Relaxed crystal structures

Nd2Ta2O7Cl2 (C2/m), relaxed in r2SCAN:
{"group": "C2/m", "cell": {"a": 15.42, "b": 3.924, "c": 6.91, "beta": 113.62}, "sites": [["Nd", "4i", 0.3084, 0, 0.3359], ["Ta", "4i", 0.0345, 0, 0.2981], ["O", "2a", 0, 0, 0], ["O", "4i", 0.0808, 0, 0.6523], ["O", "4i", 0.1742, 0, 0.4299], ["O", "4i", 0.4553, 0, 0.6636], ["Cl", "4i", 0.3219, 0, 0.9333]]}

Na3TaO4 (P2/c), relaxed in r2SCAN:
{"group": "P2/c", "cell": {"a": 5.735, "b": 6.534, "c": 5.425, "beta": 109.45}, "sites": [["Ta", "2e", 0, 0.1402, 0.25], ["Na", "2e", 0, 0.6209, 0.25], ["Na", "2f", 0.5, 0.8771, 0.25], ["Na", "2f", 0.5, 0.3863, 0.25], ["O", "4g", 0.1982, 0.0999, 0.0083], ["O", "4g", 0.2244, 0.3356, 0.4591]]}

Ba4Ta2O9 (P-6), relaxed in r2SCAN:
{"group": "P-6", "cell": {"a": 6.049, "c": 8.454}, "sites": [["Ba", "1e", "2/3", "1/3", 0], ["Ba", "1f", "2/3", "1/3", 0.5], ["Ba", "2h", "1/3", "2/3", 0.2795], ["Ta", "2g", 0, 0, 0.3211], ["O", "3k", 0.1899, -0.0991, 0.5], ["O", "6l", -0.2252, 0.0898, 0.2228]]}

BaTa2O6 (Amm2), relaxed in r2SCAN:
{"group": "Amm2", "cell": {"a": 3.934, "b": 5.961, "c": 11.302}, "sites": [["Ba", "2a", 0, 0, 0.58], ["Ta", "2b", 0.5, 0, 0.1384], ["Ta", "2b", 0.5, 0, 0.8627], ["O", "2a", 0, 0, 0.1325], ["O", "2a", 0, 0, 0.8466], ["O", "4e", 0.5, 0.2162, -0.0058], ["O", "4e", 0.5, 0.2646, 0.2345]]}
